Relaxed point defects in Mn3C2 (R-3c)

Each is one defect in a periodic cell, named by the atoms that it adds and removes. Nearby atoms may have rearranged, and its site needn't be the most stable one. Unless it was free, the lattice is the bulk crystal's, which may come from another functional.

One interstitial Be atom (BeC32Mn48, net moment 106.9 μB), relaxed in r2SCAN with the lattice free:
81
Lattice="5.0098 8.6773 0 5.0098 -8.6773 0 0 5.7848 -8.8247" pbc="T T T"
C 4.983 0.031 -8.67
C 2.548 4.343 -8.67
C 7.5 4.296 -8.67
C 5.01 8.675 -8.659
Mn 5.96 -1.349 -7.711
Mn 3.274 -0.06 -7.72
Mn 5.806 1.525 -7.728
Mn 3.43 2.883 -7.728
Mn 8.433 2.862 -7.72
Mn 0.864 4.187 -7.711
Mn 5.794 4.262 -7.728
Mn 8.206 5.832 -7.711
Mn 3.323 5.868 -7.72
Mn 5.906 7.239 -7.707
Mn 3.319 8.617 -7.707
Mn 5.805 10.168 -7.707
C 5.01 -2.895 -6.915
C 2.506 1.444 -6.776
C 7.514 1.445 -6.776
C 5.009 5.781 -6.776
C 5.01 2.89 -6.447
C 2.527 7.236 -6.436
C 7.497 7.244 -6.436
C 5.006 11.544 -6.436
Mn 4.228 -1.518 -5.564
Mn 9.219 4.417 -5.564
Mn 1.584 5.771 -5.564
Mn 6.729 0.073 -5.512
Mn 4.094 1.446 -5.512
Mn 1.711 2.81 -5.512
Mn 6.719 2.818 -5.512
Mn 4.218 4.406 -5.512
Mn 6.591 5.787 -5.512
Mn 4.222 7.165 -5.498
Mn 6.712 8.748 -5.498
Mn 4.096 10.112 -5.498
C 5.008 -0.003 -4.597
C 2.506 4.338 -4.597
C 7.517 4.335 -4.597
C 5.01 8.675 -4.54
C 5.01 -2.895 -4.294
C 2.504 1.445 -4.236
C 7.515 1.442 -4.236
C 5.012 5.783 -4.236
Mn 5.924 -4.332 -3.336
Mn 3.309 -2.968 -3.336
Mn 5.798 -1.385 -3.336
Mn 3.43 -0.007 -3.322
Mn 8.436 0.009 -3.27
Mn 0.802 1.363 -3.27
Mn 5.803 1.374 -3.321
Mn 3.301 2.962 -3.321
Mn 8.309 2.97 -3.322
Mn 5.927 4.334 -3.321
Mn 3.292 5.707 -3.322
Mn 5.792 7.298 -3.27
C 5.014 -5.764 -2.398
C 2.523 -1.464 -2.398
C 7.493 -1.456 -2.398
C 5.01 2.89 -2.386
C 5.011 -0.001 -2.057
C 2.506 4.335 -2.057
C 7.514 4.336 -2.057
C 5.01 8.675 -1.918
Mn 4.215 -4.388 -1.127
Mn 6.701 -2.837 -1.127
Mn 4.114 -1.459 -1.127
Mn 1.814 -0.052 -1.122
Mn 6.697 -0.088 -1.114
Mn 4.226 1.518 -1.105
Mn 9.156 1.593 -1.122
Mn 1.587 2.918 -1.114
Mn 6.59 2.897 -1.105
Mn 4.214 4.255 -1.105
Mn 6.746 5.84 -1.114
Mn 4.06 7.129 -1.122
C 5.01 -2.895 -0.175
C 7.473 1.437 -0.163
C 2.52 1.484 -0.163
C 5.037 5.749 -0.164
Be 5.01 8.675 -0.004
